Relaxed surfaces of PN2H (P212121)

Miller indices refer to the conventional cell with roughly a = 4.7 Å, b = 4.8 Å, c = 7.0 Å. A slab's termination, or an adsorbate's site, needn't be the most stable one. Unless it was free, the lattice is the bulk crystal's, which may come from another functional.

A (100) slab (12 H, 24 N and 12 P atoms), relaxed in r2SCAN:
48
Lattice="4.6965 0 0 0 7.0457 0 0 0 28.6475" pbc="T T F"
H 4.603 0.179 6.796
N 3.996 6.825 7.498
N 1.899 1.434 7.791
H 4.478 6.118 8.061
P 3.219 0.797 8.501
N 4.219 2.22 8.688
P 1.111 2.43 8.687
H 3.694 2.993 9.128
N 1.762 3.575 9.467
N 2.83 0.159 9.859
N 0.016 5.388 10.061
P 1.081 4.434 10.755
P 3.603 6.214 10.882
H 2.102 1.34 11.518
N 2.37 5.22 11.46
N 0.463 3.439 11.819
N 4.209 6.962 12.15
H 2.573 4.854 12.391
N 2.264 1.661 12.468
P 1.121 2.709 13.068
P 3.471 0.806 13.241
N 4.614 1.853 13.844
H 0.234 5.668 13.839
N 1.872 3.594 14.151
N 2.824 0.071 14.496
H 4.463 2.145 14.808
N 0.083 5.376 14.804
P 1.226 4.329 15.406
P 3.575 6.232 15.58
N 2.432 5.184 16.18
H 2.123 1.331 16.256
N 0.487 3.439 16.497
N 4.234 6.962 16.829
H 2.594 4.863 17.13
N 2.327 1.697 17.187
P 1.094 2.691 17.766
P 3.615 0.911 17.893
N 4.681 1.865 18.586
N 1.866 3.681 18.789
N 2.935 0.052 19.18
H 1.002 6.516 19.519
N 0.477 5.743 19.96
P 3.586 5.953 19.961
P 1.477 4.32 20.147
H 0.218 2.595 20.586
N 2.797 4.957 20.857
N 0.701 3.303 21.149
H 0.093 3.701 21.851

A (001) slab (8 H, 16 N and 8 P atoms), relaxed in r2SCAN:
32
Lattice="4.6817 0 0 0 4.6965 0 0 0 27.5265" pbc="T T F"
H 1.093 4.375 6.104
N 2.043 4.553 6.416
P 2.415 3.878 7.736
N 3.848 4.181 8.283
N 1.532 2.925 8.67
P 0.17 3.49 9.284
H 3.065 2.2 9.781
N 4.041 2.279 10.083
N 0.69 4.644 10.372
H 1.637 4.483 10.716
P 4.58 1.164 11.186
N 3.304 0.536 11.901
N 0.963 1.915 12.101
P 2.234 1.278 12.813
H 3.991 2.618 13.352
N 3.026 2.482 13.651
N 1.656 0.134 13.875
H 0.691 0.269 14.174
P 2.448 3.626 14.713
N 3.719 4.263 15.426
N 1.377 2.885 15.626
P 0.101 3.512 16.34
H 3.045 2.135 16.81
N 3.991 2.296 17.154
N 0.641 4.628 17.444
H 1.617 4.548 17.745
P 4.512 1.142 18.243
N 3.15 0.577 18.857
N 0.833 1.833 19.244
P 2.266 1.53 19.79
N 2.639 2.205 21.111
H 3.589 2.026 21.422

A (100) slab (20 H, 40 N and 20 P atoms), relaxed in r2SCAN with the first 32 atoms held:
80
Lattice="4.6965 0 0 0 7.0457 0 0 0 38.011" pbc="T T F"
N 2.824 0.075 14.498
H 4.459 2.163 14.805
N 0.084 5.387 14.805
P 1.225 4.334 15.403
P 3.573 6.235 15.585
H 2.111 1.36 16.183
N 2.432 5.182 16.184
N 0.476 3.447 16.49
N 4.22 6.97 16.839
N 2.264 1.659 17.146
H 2.586 4.883 17.146
P 1.123 2.712 17.744
P 3.472 0.811 17.926
N 4.612 1.864 18.525
H 0.238 5.685 18.524
N 1.872 3.598 18.831
N 2.824 0.075 19.18
H 4.459 2.163 19.487
N 0.084 5.387 19.486
P 1.225 4.334 20.085
P 3.573 6.235 20.267
H 2.111 1.36 20.865
N 2.432 5.182 20.865
N 0.476 3.447 21.172
N 4.22 6.97 21.521
N 2.264 1.659 21.827
H 2.586 4.883 21.828
P 1.123 2.712 22.426
P 3.472 0.811 22.608
N 4.612 1.864 23.206
H 0.238 5.685 23.206
N 1.872 3.598 23.513
H 4.6 0.181 6.801
N 3.994 6.829 7.504
N 1.897 1.437 7.796
H 4.477 6.122 8.068
P 3.217 0.801 8.506
N 4.218 2.224 8.693
P 1.109 2.434 8.691
H 3.693 2.998 9.133
N 1.761 3.579 9.47
N 2.828 0.163 9.864
N 0.015 5.393 10.064
P 1.081 4.439 10.757
P 3.603 6.218 10.886
H 2.103 1.342 11.52
N 2.37 5.224 11.464
N 0.462 3.443 11.82
N 4.211 6.966 12.154
H 2.572 4.859 12.395
N 2.266 1.665 12.47
P 1.122 2.713 13.067
P 3.472 0.81 13.244
N 4.615 1.858 13.845
H 0.234 5.68 13.841
N 1.873 3.599 14.15
N 2.824 0.076 23.861
H 4.462 2.158 24.17
N 0.082 5.381 24.165
P 1.224 4.333 24.767
P 3.575 6.236 24.944
N 2.431 5.188 25.541
H 2.124 1.336 25.616
N 0.486 3.443 25.857
N 4.234 6.966 26.191
N 2.327 1.701 26.547
H 2.593 4.865 26.491
P 1.094 2.696 27.125
P 3.615 0.916 27.254
N 4.682 1.87 27.947
N 1.868 3.686 28.147
N 2.935 0.056 28.541
H 1.004 6.52 28.878
N 0.479 5.747 29.318
P 3.587 5.957 29.32
P 1.48 4.324 29.505
H 0.219 2.599 29.943
N 2.8 4.96 30.215
N 0.703 3.306 30.507
H 0.096 3.704 31.21
